Relaxed surfaces of TaW3 (Fm-3m)

Miller indices refer to the conventional cell with roughly a = 6.4 Å. A slab's termination, or an adsorbate's site, needn't be the most stable one. Unless it was free, the lattice is the bulk crystal's, which may come from another functional.

A (110) slab (7 Ta and 21 W atoms), relaxed in r2SCAN:
28
Lattice="4.5182 0 0 0 6.3897 0 0 0 28.4546" pbc="T T F"
Ta 0 0 7.43
W 2.259 1.621 7.513
W 2.259 4.769 7.513
W 0 3.195 7.567
W 2.259 0 9.687
W 0 1.589 9.7
Ta 2.259 3.195 9.722
W 0 4.801 9.7
Ta 0 0 11.966
W 2.259 1.597 11.969
W 0 3.195 11.978
W 2.259 4.793 11.969
W 2.259 0 14.227
W 0 1.598 14.227
Ta 2.259 3.195 14.227
W 0 4.792 14.227
Ta 0 0 16.488
W 2.259 1.597 16.486
W 0 3.195 16.477
W 2.259 4.793 16.486
Ta 2.259 3.195 18.733
W 2.259 0 18.768
W 0 1.589 18.754
W 0 4.801 18.754
W 2.259 1.621 20.942
W 0 3.195 20.888
W 2.259 4.769 20.942
Ta 0 0 21.025

A (111) slab (4 Ta and 12 W atoms), relaxed in r2SCAN with the first 6 atoms held:
16
Lattice="4.5182 0 0 -2.2591 3.9129 0 0 0 28.7341" pbc="T T F"
W 2.259 1.304 12.061
W 0 0 12.984
W 0 2.609 13.906
Ta 2.259 1.304 14.828
W 0 0 15.75
W 0 2.609 16.673
Ta 0 0 7.626
W 0 2.609 8.475
W 2.259 1.304 9.232
W 0 0 10.217
Ta 0 2.609 11.134
W 2.259 1.304 17.615
Ta 0 0 18.502
W 0 2.609 19.587
W 2.259 1.304 20.267
W 0 0 21.025

A (331) slab (14 Ta and 42 W atoms), relaxed in r2SCAN:
56
Lattice="4.5182 0 0 0 19.6944 0 0 0 25.1613" pbc="T T F"
Ta 0 19.594 7.63
W 2.259 18.059 7.958
W 0 8.153 8.071
W 0 16.563 8.345
W 2.259 6.672 8.361
W 2.259 15.024 8.628
W 0 5.171 8.652
Ta 2.259 3.587 8.865
Ta 0 13.442 8.887
W 0 2.065 9.316
W 2.259 11.894 9.316
W 2.259 0.527 9.602
W 0 10.38 9.682
W 2.259 8.841 9.923
W 0 18.662 10.039
Ta 0 7.253 10.427
Ta 2.259 17.1 10.417
W 2.259 5.689 10.76
W 0 15.526 10.751
W 0 4.134 11.096
W 2.259 13.985 11.091
W 2.259 2.616 11.457
W 0 12.449 11.453
Ta 0 1.05 11.847
Ta 2.259 10.899 11.816
W 0 9.349 12.192
W 2.259 19.196 12.198
W 2.259 7.774 12.581
W 0 17.621 12.581
W 0 6.199 12.97
W 2.259 16.046 12.963
Ta 2.259 4.649 13.345
Ta 0 14.498 13.314
W 0 3.099 13.708
W 2.259 12.932 13.704
W 2.259 1.563 14.07
W 0 11.414 14.066
W 0 0.022 14.41
W 2.259 9.859 14.401
Ta 0 8.295 14.734
Ta 2.259 18.143 14.744
W 0 16.581 15.122
W 2.259 6.707 15.238
W 0 5.168 15.479
W 2.259 15.021 15.559
W 2.259 3.654 15.845
W 0 13.484 15.845
Ta 0 2.106 16.274
Ta 2.259 11.961 16.296
W 2.259 0.524 16.533
W 0 10.377 16.509
W 2.259 8.876 16.8
W 0 18.679 16.816
W 0 7.395 17.091
W 2.259 17.183 17.203
Ta 0 15.649 17.531

A (211) slab (8 Ta and 24 W atoms), relaxed in r2SCAN:
32
Lattice="4.5182 0 0 0 11.0673 0 0 0 24.03" pbc="T T F"
Ta 2.259 3.83 7.536
W 2.259 1.037 7.613
W 2.259 6.549 7.622
W 2.259 9.316 7.668
Ta 0 0.009 8.716
W 0 2.79 8.738
W 0 8.295 8.739
W 0 5.539 8.768
W 2.259 1.84 10.039
W 2.259 4.587 10.055
Ta 2.259 7.361 10.072
W 2.259 10.14 10.054
W 0 0.911 11.339
Ta 0 3.672 11.353
W 0 6.444 11.354
W 0 9.219 11.352
Ta 2.259 0.017 12.677
W 2.259 2.778 12.691
W 2.259 5.537 12.678
W 2.259 8.312 12.676
W 0 1.849 13.991
W 0 4.616 13.976
Ta 0 7.395 13.959
W 0 10.17 13.975
W 2.259 0.9 15.292
Ta 2.259 3.68 15.314
W 2.259 6.461 15.291
W 2.259 9.217 15.262
W 0 2.652 16.417
W 0 5.44 16.362
W 0 8.207 16.408
Ta 0 10.927 16.494
